Relaxed structures: Ge/Si0.0625Ge0.8125Sn0.125 on Si0.1875Ge0.8125(001)

Each layer is strained to the substrate's lattice, and an alloy is one quasirandom cell.

Bulk Si0.0625Ge0.8125Sn0.125, strained in its (001) plane (26 Ge, 2 Si and 4 Sn atoms), relaxed in r2SCAN+rVV10:
32
Lattice="7.9323 0 0 0 7.9323 0 0 0 11.7121" pbc="T T T"
Ge 0.011 7.928 0.734
Ge 3.96 0.064 0.839
Ge 0.028 3.96 0.755
Ge 3.942 3.901 0.861
Ge 1.953 0.015 2.223
Ge 5.984 0.06 2.223
Ge 5.983 3.914 2.221
Ge 1.951 3.952 2.216
Ge 1.9 5.93 3.57
Ge 6.035 5.953 3.586
Ge 1.968 2.008 3.667
Si 5.968 1.989 3.681
Ge 3.984 2.016 5.089
Ge 7.918 2.007 5.078
Ge 0.028 5.927 5.078
Sn 3.943 5.933 5.093
Ge 0.09 0.009 6.447
Ge 3.854 0.092 6.557
Ge 7.922 3.957 6.558
Ge 3.988 3.896 6.667
Ge 1.936 0.045 8.036
Ge 1.955 3.932 8.05
Si 5.988 3.997 7.98
Sn 5.974 7.878 7.969
Ge 1.904 5.957 9.428
Ge 6.043 5.822 9.477
Ge 1.96 1.986 9.551
Sn 5.951 2.078 9.613
Ge 0.015 5.925 10.983
Sn 3.965 5.932 10.99
Ge 0.094 1.991 11.081
Ge 3.858 1.997 11.095

A superlattice of the two layers (88 Ge, 3 Si and 5 Sn atoms), relaxed in r2SCAN:
96
Lattice="7.9323 0 0 0 7.9323 0 0 0 34.6123" pbc="T T T"
Ge 3.983 0.097 0.746
Ge 3.978 3.863 0.733
Ge 7.921 3.961 0.659
Ge 7.915 7.931 0.671
Ge 1.966 0.024 2.113
Ge 5.967 0.02 2.146
Ge 1.966 3.939 2.109
Ge 5.967 3.942 2.134
Ge 1.988 5.947 3.516
Ge 5.947 5.944 3.54
Ge 1.956 1.983 3.568
Ge 5.978 1.984 3.585
Ge 0.005 1.984 5.02
Ge 3.963 1.984 4.969
Ge 0.007 5.948 4.959
Ge 3.962 5.948 4.963
Ge 0.005 3.98 6.412
Ge 3.965 3.967 6.396
Ge 0.005 7.918 6.411
Ge 3.965 7.931 6.395
Ge 1.988 3.972 7.83
Ge 5.948 3.972 7.827
Ge 1.989 7.929 7.83
Ge 5.948 7.929 7.827
Ge 1.986 1.986 9.252
Ge 5.952 1.985 9.252
Ge 1.988 5.95 9.256
Ge 5.949 5.95 9.257
Ge 0.004 1.987 10.682
Ge 3.967 1.987 10.681
Ge 0.004 5.951 10.679
Ge 3.967 5.951 10.678
Ge 0.006 0 12.105
Ge 0.005 3.972 12.111
Ge 3.966 3.975 12.105
Ge 3.964 7.93 12.099
Ge 1.989 3.978 13.54
Ge 5.948 3.976 13.529
Ge 1.989 7.929 13.535
Ge 5.947 7.93 13.515
Ge 5.938 1.979 14.93
Ge 1.995 1.986 14.95
Ge 1.984 5.956 14.983
Ge 5.952 5.961 14.957
Ge 7.922 1.98 16.334
Ge 3.978 1.981 16.384
Ge 3.982 5.961 16.401
Ge 7.92 5.96 16.404
Ge 3.978 0.012 17.836
Ge 7.925 0.042 17.803
Ge 7.907 3.934 17.775
Ge 3.991 3.964 17.808
Ge 1.97 0.033 19.233
Ge 1.967 3.937 19.162
Ge 5.967 0.052 19.271
Ge 5.965 3.929 19.265
Ge 1.895 5.916 20.544
Ge 6.036 5.956 20.636
Ge 1.997 2.024 20.671
Si 5.944 1.993 20.707
Ge 3.982 2.022 22.13
Ge 7.924 2.013 22.072
Ge 0.045 5.924 22.095
Sn 3.922 5.928 22.106
Ge 0.095 0.016 23.457
Ge 3.845 0.086 23.579
Ge 7.926 3.953 23.573
Ge 3.985 3.904 23.697
Si 5.991 3.995 25
Sn 5.974 7.874 24.988
Ge 1.932 0.047 25.062
Ge 1.952 3.931 25.075
Ge 6.045 5.816 26.503
Ge 1.901 5.955 26.451
Ge 1.959 1.987 26.577
Sn 5.948 2.079 26.642
Ge 0.018 5.917 28.011
Sn 3.962 5.924 28.018
Ge 0.097 1.995 28.111
Ge 3.85 2.002 28.129
Ge 0.043 3.959 29.512
Ge 0.01 7.922 29.463
Ge 3.956 0.061 29.573
Ge 3.923 3.902 29.623
Ge 5.985 0.057 30.947
Ge 1.947 0 30.956
Ge 5.984 3.903 30.951
Ge 1.946 3.956 31.022
Ge 6.03 5.947 32.298
Ge 1.957 1.962 32.432
Si 5.975 1.978 32.408
Ge 1.896 5.962 32.373
Ge 4 1.973 33.813
Ge 7.897 1.973 33.846
Ge 7.909 5.952 33.84
Sn 3.984 5.952 33.856
